Relaxed structures: Pd2Ge3

Films of Pd2Ge3 with (001) faces were cut to different thicknesses. Each has the bulk's composition, and bare surfaces. The in-plane lattice was held at the bulk's, and all atoms relaxed.

The (001) surface of Pd2Ge3 (Pnma), 6.3 Å film, relaxed in r2SCAN:
20
Lattice="16.7886 0 0 0 3.2362 0 0 0 18.7682" pbc="T T F"
Ge 15.493 0.809 6.533
Ge 10.266 0.809 6.947
Ge 4.578 0.809 7.438
Ge 13.238 0.809 7.565
Pd 0.228 2.427 7.584
Ge 6.915 0.809 8.215
Pd 8.82 2.427 8.271
Pd 11.626 2.427 8.493
Pd 3.183 2.427 8.749
Ge 1.321 0.809 9.251
Ge 15.468 2.427 9.517
Pd 13.605 0.809 10.02
Pd 5.162 0.809 10.276
Pd 7.968 0.809 10.497
Ge 9.874 2.427 10.554
Pd 16.56 0.809 11.184
Ge 3.551 2.427 11.204
Ge 12.211 2.427 11.33
Ge 6.523 2.427 11.821
Ge 1.296 2.427 12.235

The (001) surface of Pd2Ge3 (Pnma), 6.3 Å film, relaxed in PBEsol:
20
Lattice="16.7959 0 0 0 3.1685 0 0 0 18.7682" pbc="T T F"
Ge 15.522 0.792 6.578
Ge 10.33 0.792 6.954
Ge 4.585 0.792 7.366
Ge 13.244 0.792 7.6
Pd 0.306 2.376 7.598
Ge 6.938 0.792 8.175
Pd 8.859 2.376 8.287
Pd 11.641 2.376 8.61
Pd 3.179 2.376 8.71
Ge 1.334 0.792 9.315
Ge 15.462 2.376 9.454
Pd 13.617 0.792 10.059
Pd 5.155 0.792 10.158
Pd 7.937 0.792 10.481
Ge 9.858 2.376 10.593
Pd 16.49 0.792 11.171
Ge 3.552 2.376 11.168
Ge 12.211 2.376 11.402
Ge 6.466 2.376 11.814
Ge 1.274 2.376 12.19

The (001) surface of Pd2Ge3 (Pnma), 12.6 Å film, relaxed in r2SCAN:
40
Lattice="16.7886 0 0 0 3.2362 0 0 0 25.0907" pbc="T T F"
Ge 9.541 0.809 6.618
Ge 15.001 0.809 6.881
Pd 16.713 2.427 7.493
Ge 4.525 0.809 7.625
Pd 11.215 2.427 7.668
Pd 2.8 2.427 8.155
Pd 8.454 2.427 8.22
Ge 12.997 0.809 8.287
Ge 6.644 0.809 8.78
Ge 1.104 0.809 9.063
Ge 15.556 2.427 9.709
Ge 10.288 2.427 9.95
Ge 3.824 2.427 10.422
Pd 8.48 0.809 10.65
Pd 13.9 0.809 10.698
Pd 5.569 0.809 11.187
Pd 0.059 0.809 11.328
Ge 12.206 2.427 11.57
Ge 1.875 2.427 12.024
Ge 7.208 2.427 12.212
Ge 9.581 0.809 12.879
Ge 14.914 0.809 13.067
Ge 4.582 0.809 13.52
Pd 16.73 2.427 13.763
Pd 11.219 2.427 13.904
Pd 2.889 2.427 14.393
Pd 8.309 2.427 14.441
Ge 12.964 0.809 14.669
Ge 6.501 0.809 15.141
Ge 1.233 0.809 15.382
Ge 15.685 2.427 16.028
Ge 10.144 2.427 16.311
Ge 3.791 2.427 16.804
Pd 8.334 0.809 16.87
Pd 13.988 0.809 16.936
Pd 5.573 0.809 17.423
Ge 12.264 2.427 17.466
Pd 0.076 0.809 17.597
Ge 1.788 2.427 18.21
Ge 7.248 2.427 18.473

The (001) surface of Pd2Ge3 (Pnma), 12.6 Å film, relaxed in PBEsol:
40
Lattice="16.7959 0 0 0 3.1685 0 0 0 25.0907" pbc="T T F"
Ge 9.571 0.792 6.59
Ge 15.009 0.792 6.926
Pd 16.762 2.376 7.507
Ge 4.547 0.792 7.602
Pd 11.239 2.376 7.663
Pd 2.79 2.376 8.124
Pd 8.475 2.376 8.218
Ge 13.008 0.792 8.36
Ge 6.652 0.792 8.796
Ge 1.132 0.792 9.112
Ge 15.541 2.376 9.687
Ge 10.311 2.376 9.936
Ge 3.828 2.376 10.38
Pd 8.475 0.792 10.638
Pd 13.908 0.792 10.742
Pd 5.587 0.792 11.164
Pd 0.036 0.792 11.338
Ge 12.194 2.376 11.613
Ge 1.884 2.376 12.011
Ge 7.21 2.376 12.236
Ge 9.586 0.792 12.855
Ge 14.912 0.792 13.08
Ge 4.602 0.792 13.478
Pd 16.76 2.376 13.753
Pd 11.209 2.376 13.927
Pd 2.888 2.376 14.349
Pd 8.321 2.376 14.453
Ge 12.968 0.792 14.711
Ge 6.485 0.792 15.154
Ge 1.255 0.792 15.404
Ge 15.664 2.376 15.979
Ge 10.144 2.376 16.294
Ge 3.788 2.376 16.731
Pd 8.32 0.792 16.873
Pd 14.006 0.792 16.967
Pd 5.557 0.792 17.427
Ge 12.249 2.376 17.488
Pd 0.034 0.792 17.584
Ge 1.787 2.376 18.165
Ge 7.225 2.376 18.501
